Relaxed structures: Pnma GeS(100) on I4/mmm BaO2(110)

6 cells of GeS(100) on 5 of BaO2(110), with [001] along [1-11]; the film is strained by −0.3% and −3.9% in the plane and +0.9% along its normal. The learned potential PET-MAD placed the film on the substrate, for up to three pairs of terminations. DFT then relaxed up to 6 Å on each side of the interface, with the rest of the substrate held and the rest of the film rigid, and the same atoms of each slab alone.

The interface (35 Ba, 60 Ge, 70 O and 60 S atoms), relaxed in r2SCAN+rVV10:
225
Lattice="4.3344 0 0 -0.7648 21.0637 0 0 0 57.6" pbc="T T F"
O 2.243 1.648 7.201
O 1.078 2.562 7.204
Ba 3.315 4.209 7.194
O 1.223 5.861 7.201
O 0.058 6.774 7.204
Ba 2.295 8.422 7.194
O 0.203 10.073 7.201
O 3.373 10.987 7.204
Ba 1.276 12.635 7.194
O 3.518 14.286 7.201
O 2.353 15.2 7.204
Ba 0.256 16.847 7.194
O 2.498 18.499 7.201
O 1.333 19.413 7.204
Ba -0.764 21.06 7.194
O 3.751 0.458 9.811
Ba 1.657 2.102 9.839
O 3.899 3.755 9.805
O 2.731 4.671 9.811
Ba 0.637 6.315 9.839
O 2.879 7.967 9.805
O 1.711 8.884 9.811
Ba 3.951 10.528 9.839
O 1.859 12.18 9.805
O 0.692 13.096 9.811
Ba 2.932 14.741 9.839
O 0.839 16.393 9.805
O -0.328 17.309 9.811
Ba 1.912 18.953 9.839
O -0.181 20.605 9.805
Ba 0 0 12.522
O 2.243 1.646 12.522
O 1.072 2.567 12.522
Ba 3.315 4.213 12.522
O 1.223 5.858 12.522
O 0.052 6.78 12.522
Ba 2.295 8.425 12.522
O 0.203 10.071 12.522
O 3.367 10.992 12.522
Ba 1.275 12.638 12.522
O 3.518 14.284 12.522
O 2.347 15.205 12.522
Ba 0.255 16.851 12.522
O 2.498 18.497 12.522
O 1.327 19.418 12.522
O 3.749 0.461 15.202
Ba 1.657 2.106 15.202
O 3.9 3.752 15.202
O 2.729 4.673 15.202
Ba 0.637 6.319 15.202
O 2.88 7.965 15.202
O 1.709 8.886 15.202
Ba -0.382 10.532 15.202
O 1.86 12.178 15.202
O 0.689 13.099 15.202
Ba 2.932 14.745 15.202
O 0.841 16.39 15.202
O -0.33 17.312 15.202
Ba 1.912 18.957 15.202
O -0.179 20.603 15.202
Ba 0 0 17.883
O 2.243 1.646 17.883
O 1.072 2.567 17.883
Ba 3.315 4.213 17.883
O 1.223 5.858 17.883
O 0.052 6.78 17.883
Ba 2.295 8.425 17.883
O 0.203 10.071 17.883
O 3.367 10.992 17.883
Ba 1.275 12.638 17.883
O 3.518 14.284 17.883
O 2.347 15.205 17.883
Ba 0.255 16.851 17.883
O 2.498 18.497 17.883
O 1.327 19.418 17.883
Ba 1.629 2.108 20.53
O 1.872 12.165 20.549
O -0.35 17.308 20.546
Ba 1.866 18.921 20.535
O 3.685 0.471 20.642
O 2.758 4.635 20.605
Ba 0.665 6.327 20.6
O 2.904 7.933 20.598
O 1.745 8.851 20.6
Ba -0.351 10.516 20.576
O 0.706 13.077 20.566
Ba 2.926 14.722 20.556
O 0.81 16.39 20.551
O -0.237 20.639 20.605
O 3.898 3.699 20.665
O 3.429 10.974 23.147
O 3.513 14.274 23.141
O 2.408 18.441 23.097
O 1.268 19.373 23.148
O 1.162 2.431 23.164
O 1.257 5.819 23.213
O 0.127 6.76 23.234
O 0.265 10.072 23.206
Ba 1.337 12.634 23.215
O 2.342 15.178 23.169
Ba 0.207 16.785 23.212
Ba 3.333 4.299 23.324
Ba 2.395 8.464 23.296
Ba 3.467 20.848 23.259
O 2.107 1.596 23.957
Ge 1.176 1.633 25.708
Ge 0.715 5.082 26.297
Ge 0.315 19.144 26.252
Ge 0.469 8.593 26.396
Ge 0.345 15.556 26.41
S 1.893 20.903 26.424
S 2.439 3.445 26.513
Ge 0.355 12.069 26.473
S 1.923 17.362 26.543
S 2.197 6.92 26.569
S 2.056 10.379 26.63
S 1.982 13.845 26.651
S -0.286 19.177 28.6
S 0.319 1.625 28.669
S 0.156 5.108 28.654
S -0.024 8.6 28.736
S -0.214 15.646 28.722
S -0.143 12.11 28.781
Ge 2.469 17.441 28.918
Ge 2.378 20.95 28.861
Ge 3 3.232 28.965
Ge 2.786 6.757 28.968
Ge 2.626 10.3 29.022
Ge 2.543 13.876 29.032
Ge 1.912 1.528 31.625
Ge 1.785 5.038 31.625
Ge 1.657 8.549 31.625
Ge 1.53 12.06 31.625
Ge 1.402 15.57 31.625
Ge 1.275 19.081 31.625
S 0.236 3.25 31.92
S 0.108 6.76 31.92
S -0.019 10.271 31.92
S -0.147 13.782 31.92
S -0.274 17.292 31.92
S -0.402 20.803 31.92
S 2.465 1.493 34.012
S 2.338 5.004 34.012
S 2.21 8.514 34.012
S 2.083 12.025 34.012
S 1.956 15.536 34.012
S 1.828 19.046 34.012
Ge 4.01 3.281 34.308
Ge 3.882 6.791 34.308
Ge 3.755 10.302 34.308
Ge 3.627 13.813 34.308
Ge 3.5 17.323 34.308
Ge 3.373 20.834 34.308
Ge 0.78 1.556 36.933
Ge 0.653 5.066 36.933
Ge 0.525 8.577 36.933
Ge 0.398 12.087 36.933
Ge 0.271 15.598 36.933
Ge 0.143 19.109 36.933
S 2.325 3.345 37.227
S 2.197 6.856 37.227
S 2.07 10.366 37.227
S 1.942 13.877 37.227
S 1.815 17.387 37.227
S 1.687 20.898 37.227
S 0.223 1.585 39.318
S 0.096 5.096 39.318
S -0.031 8.606 39.318
S -0.159 12.117 39.318
S -0.286 15.627 39.318
S -0.414 19.138 39.318
Ge 2.885 3.307 39.611
Ge 2.758 6.818 39.611
Ge 2.63 10.328 39.611
Ge 2.503 13.839 39.611
Ge 2.375 17.35 39.611
Ge 2.248 20.86 39.611
Ge 1.912 1.528 42.24
Ge 1.785 5.038 42.24
Ge 1.657 8.549 42.24
Ge 1.53 12.06 42.24
Ge 1.402 15.57 42.24
Ge 1.275 19.081 42.24
S 0.236 3.25 42.535
S 0.108 6.76 42.535
S -0.019 10.271 42.535
S -0.147 13.782 42.535
S -0.274 17.292 42.535
S -0.402 20.803 42.535
S 2.465 1.493 44.627
S 2.338 5.004 44.627
S 2.21 8.514 44.627
S 2.083 12.025 44.627
S 1.956 15.536 44.627
S 1.828 19.046 44.627
Ge 4.01 3.281 44.924
Ge 3.882 6.791 44.924
Ge 3.755 10.302 44.924
Ge 3.627 13.813 44.924
Ge 3.5 17.323 44.924
Ge 3.373 20.834 44.924
Ge 0.688 1.571 47.649
Ge 0.561 5.081 47.649
Ge 0.433 8.592 47.649
Ge 0.306 12.103 47.649
Ge 0.178 15.613 47.649
Ge 0.051 19.124 47.649
S 2.233 3.359 47.957
S 2.106 6.87 47.957
S 1.978 10.38 47.957
S 1.851 13.891 47.957
S 1.723 17.401 47.957
S 1.596 20.912 47.957
S 0.118 1.609 49.996
S -0.009 5.12 49.996
S -0.137 8.63 49.996
S -0.264 12.141 49.996
S -0.392 15.652 49.996
S -0.519 19.162 49.996
Ge 2.781 3.323 50.321
Ge 2.654 6.834 50.321
Ge 2.526 10.344 50.321
Ge 2.399 13.855 50.321
Ge 2.271 17.366 50.321
Ge 2.144 20.876 50.321

The strained slab of Pnma GeS(100) alone (60 Ge and 60 S atoms), relaxed in r2SCAN+rVV10:
120
Lattice="4.3344 0 0 -0.7648 21.0637 0 0 0 38.4" pbc="T T F"
Ge 0.834 1.446 7.187
Ge 0.707 4.957 7.188
Ge 0.579 8.467 7.187
Ge 0.452 11.978 7.188
Ge 0.324 15.489 7.187
Ge 0.197 18.999 7.188
S 2.372 3.245 7.488
S 2.245 6.756 7.488
S 2.117 10.266 7.488
S 1.99 13.777 7.488
S 1.863 17.287 7.488
S 1.735 20.799 7.488
S 0.281 1.487 9.542
S 0.154 4.998 9.543
S 0.027 8.509 9.542
S -0.101 12.019 9.542
S -0.229 15.53 9.542
S -0.356 19.04 9.542
Ge 2.947 3.202 9.848
Ge 2.82 6.713 9.848
Ge 2.693 10.224 9.848
Ge 2.565 13.734 9.848
Ge 2.438 17.245 9.848
Ge 2.31 20.755 9.848
Ge 2.047 1.414 12.552
Ge 1.92 4.925 12.552
Ge 1.792 8.435 12.552
Ge 1.665 11.946 12.552
Ge 1.537 15.457 12.552
Ge 1.41 18.967 12.552
S 0.371 3.136 12.847
S 0.243 6.647 12.847
S 0.116 10.158 12.847
S -0.012 13.668 12.847
S -0.139 17.179 12.847
S -0.266 20.689 12.847
S 2.6 1.38 14.939
S 2.473 4.89 14.939
S 2.346 8.401 14.939
S 2.218 11.911 14.939
S 2.091 15.422 14.939
S 1.963 18.933 14.939
Ge 4.145 3.167 15.235
Ge 4.017 6.678 15.235
Ge 3.89 10.188 15.235
Ge 3.762 13.699 15.235
Ge 3.635 17.209 15.235
Ge 3.508 20.72 15.235
Ge 0.916 1.442 17.86
Ge 0.788 4.953 17.86
Ge 0.661 8.463 17.86
Ge 0.533 11.974 17.86
Ge 0.406 15.484 17.86
Ge 0.278 18.995 17.86
S 2.46 3.231 18.154
S 2.332 6.742 18.154
S 2.205 10.253 18.154
S 2.077 13.763 18.154
S 1.95 17.274 18.154
S 1.822 20.784 18.154
S 0.358 1.471 20.245
S 0.231 4.982 20.245
S 0.104 8.493 20.245
S -0.024 12.003 20.245
S -0.151 15.514 20.245
S -0.279 19.024 20.245
Ge 3.02 3.194 20.538
Ge 2.893 6.704 20.538
Ge 2.765 10.215 20.538
Ge 2.638 13.725 20.538
Ge 2.51 17.236 20.538
Ge 2.383 20.747 20.538
Ge 2.047 1.414 23.167
Ge 1.92 4.925 23.167
Ge 1.792 8.435 23.167
Ge 1.665 11.946 23.167
Ge 1.537 15.457 23.167
Ge 1.41 18.967 23.167
S 0.371 3.136 23.462
S 0.243 6.647 23.462
S 0.116 10.158 23.462
S -0.012 13.668 23.462
S -0.139 17.179 23.462
S -0.266 20.689 23.462
S 2.6 1.38 25.554
S 2.473 4.89 25.554
S 2.346 8.401 25.554
S 2.218 11.911 25.554
S 2.091 15.422 25.554
S 1.963 18.933 25.554
Ge 4.145 3.167 25.85
Ge 4.017 6.678 25.85
Ge 3.89 10.188 25.85
Ge 3.762 13.699 25.85
Ge 3.635 17.209 25.85
Ge 3.508 20.72 25.85
Ge 0.823 1.457 28.575
Ge 0.696 4.968 28.575
Ge 0.568 8.478 28.575
Ge 0.441 11.989 28.575
Ge 0.313 15.5 28.575
Ge 0.186 19.01 28.575
S 2.368 3.245 28.884
S 2.241 6.756 28.884
S 2.113 10.267 28.884
S 1.986 13.777 28.884
S 1.858 17.288 28.884
S 1.731 20.798 28.884
S 0.253 1.496 30.923
S 0.126 5.006 30.923
S -0.001 8.517 30.923
S -0.129 12.027 30.923
S -0.256 15.538 30.923
S -0.384 19.049 30.923
Ge 2.916 3.209 31.248
Ge 2.789 6.72 31.248
Ge 2.662 10.231 31.248
Ge 2.534 13.741 31.248
Ge 2.407 17.252 31.248
Ge 2.279 20.762 31.248
